Relaxed crystal structures

PSI (P21/c), relaxed in rev-vdW-DF2:
{"group": "P2_1/c", "cell": {"a": 8.498, "b": 4.254, "c": 11.994, "beta": 129.64}, "sites": [["P", "4e", 0.1984, 0.1726, 0.3484], ["S", "4e", 0.0727, 0.5295, 0.1839], ["I", "4e", 0.3492, 0.0282, 0.0824]]}

SbSI (Pnma), relaxed in rev-vdW-DF2:
{"group": "Pnma", "cell": {"a": 8.544, "b": 4.089, "c": 10.27}, "sites": [["Sb", "4c", 0.1218, 0.25, 0.1235], ["S", "4c", 0.3425, 0.25, 0.4537], ["I", "4c", 0.0115, 0.25, 0.6725]]}

InSI (P3m1), relaxed in rev-vdW-DF2:
{"group": "P3m1", "cell": {"a": 4.018, "c": 6.916}, "sites": [["In", "1a", 0, 0, 0.131], ["S", "1b", "1/3", "2/3", -0.0261], ["I", "1a", 0, 0, 0.5169]]}

AlSCl (P3m1), relaxed in rev-vdW-DF2:
{"group": "P3m1", "cell": {"a": 3.631, "c": 6.133}, "sites": [["Al", "1a", 0, 0, 0.16], ["S", "1b", "1/3", "2/3", 0.0011], ["Cl", "1a", 0, 0, 0.5017]]}

BSCl (Amm2), relaxed in rev-vdW-DF2:
{"group": "Amm2", "cell": {"a": 3.047, "b": 7.025, "c": 6.114}, "sites": [["B", "2a", 0, 0, 0.158], ["S", "2b", 0.5, 0, -0.0116], ["Cl", "2a", 0, 0, 0.4418]]}

BSF (Amm2), relaxed in rev-vdW-DF2:
{"group": "Amm2", "cell": {"a": 2.986, "b": 6.413, "c": 5.462}, "sites": [["B", "2a", 0, 0, 0.207], ["S", "2b", 0.5, 0, 0.0137], ["F", "2a", 0, 0, 0.4495]]}

BSF (Cm), relaxed in rev-vdW-DF2:
{"group": "Cm", "cell": {"a": 7.443, "b": 2.985, "c": 5.459, "beta": 118.53}, "sites": [["B", "2a", 0.005, 0.5, 0.2004], ["S", "2a", -0.0008, 0, 0.0026], ["F", "2a", 0.0164, 0.5, 0.4501]]}

BSF (P3m1), relaxed in rev-vdW-DF2:
{"group": "P3m1", "cell": {"a": 3.081, "c": 5.027}, "sites": [["B", "1a", 0, 0, 0.156], ["S", "1b", "1/3", "2/3", -0.0121], ["F", "1a", 0, 0, 0.4252]]}

BSF (R3m), relaxed in rev-vdW-DF2:
{"group": "R3m", "cell": {"a": 3.081, "c": 15.091}, "sites": [["B", "3a", 0, 0, 0], ["S", "3a", 0, 0, 0.6107], ["F", "3a", 0, 0, 0.0897]]}

BSF (P-3m1), relaxed in rev-vdW-DF2:
{"group": "P-3m1", "cell": {"a": 3.09, "c": 10.124}, "sites": [["S", "2d", "1/3", "2/3", 0.1675], ["B", "2d", "1/3", "2/3", 0.7483], ["F", "2d", "1/3", "2/3", 0.6161]]}
